Computed properties of YPt2Zn3 (Imm2)

YPt2Zn3 was modelled from YPt2Au3 (Imm2; itself a constructed crystal) by replacing Au by Zn.

The geometry is from r2SCAN (500 eV cutoff) under symmetry constraints. Values from the hybrid HSE06 follow a separate relaxation.

Computing times, on virtual CPUs of a shared Intel Xeon server
Method | k-points | One run
r2SCAN | 10×10×10 | 2.7 min on 2 CPUs
r2SCAN+SOC | 10×10×10 | 2.8 min on 4 CPUs
HSE06 | 8×8×8 | 2.2 min on 6 CPUs
One run is the wall time to compute the 6-atom cell from scratch, at fixed geometry with those k-points, plus any analysis of its bands, orbitals and charges, which differs between methods.

The plasma energy is the unscreened one, from the bands' slopes on the Fermi surface, which was sampled on a fine grid of its own, and not on the k-mesh. It is not the plasmon's energy, which is shifted by transitions between bands. Among metals that have been measured, Drude fits to optical data mostly come within 10% of such values for simple and noble metals. They are up to about 40% lower for transition metals and their compounds, and lower still for strongly correlated ones. The mean over directions is a root mean square. Spin-orbit coupling can matter with Pt: in tests on metals with 5d elements, it lowered the plasma energy by 5% typically and 17% at most. The resistivity is only the part that phonons cause in a perfect, ordered crystal, by the Boltzmann equation with harmonic phonons and no thermal expansion. In tests, half of 74 compounds measured 1.1 to 2 times r2SCAN's value, or 1.2 to 2.1 times PBEsol's, in part from their defects. A quarter measured more, carbides often several times as much, and a few about a third less than was computed. Spin-orbit coupling is left out, and can matter with Pt: in tests with Ta, W, Re, Ir and Pt, leaving it out put the resistivity 4 to 36% low. The mean over directions is the inverse of the mean conductivity, and is near a polycrystal's value. HSE06 tends to make a metal's bands too wide and its moments too large, so a GGA is often nearer to measurement.

data_YPt2Zn3
_symmetry_space_group_name_H-M 'Imm2'
_symmetry_Int_Tables_number 44
_cell_length_a 5.06
_cell_length_b 5.513
_cell_length_c 7.184
_cell_angle_alpha 90
_cell_angle_beta 90
_cell_angle_gamma 90
loop_
_atom_site_label
_atom_site_fract_x
_atom_site_fract_y
_atom_site_fract_z
Y1 0 0 0.0015
Pt1 0 0.2495 0.6359
Zn1 0 0.5 0.2484
Zn2 0.252 0 0.3913

Method | Formation energy (eV/atom) | Volume per atom (Å³) | Resistivity from phonons at 300 K (mean over directions), in μΩ cm | Drude plasma energy (mean over directions), in eV
r2SCAN | −0.756 | 16.70 | 31.6 | 4.04
HSE06 | −0.825 | 16.91 | n/a | n/a

It has no band gap in r2SCAN. It has none in HSE06 either.

At 0 K, r2SCAN finds no imaginary vibration in a supercell of 48 atoms.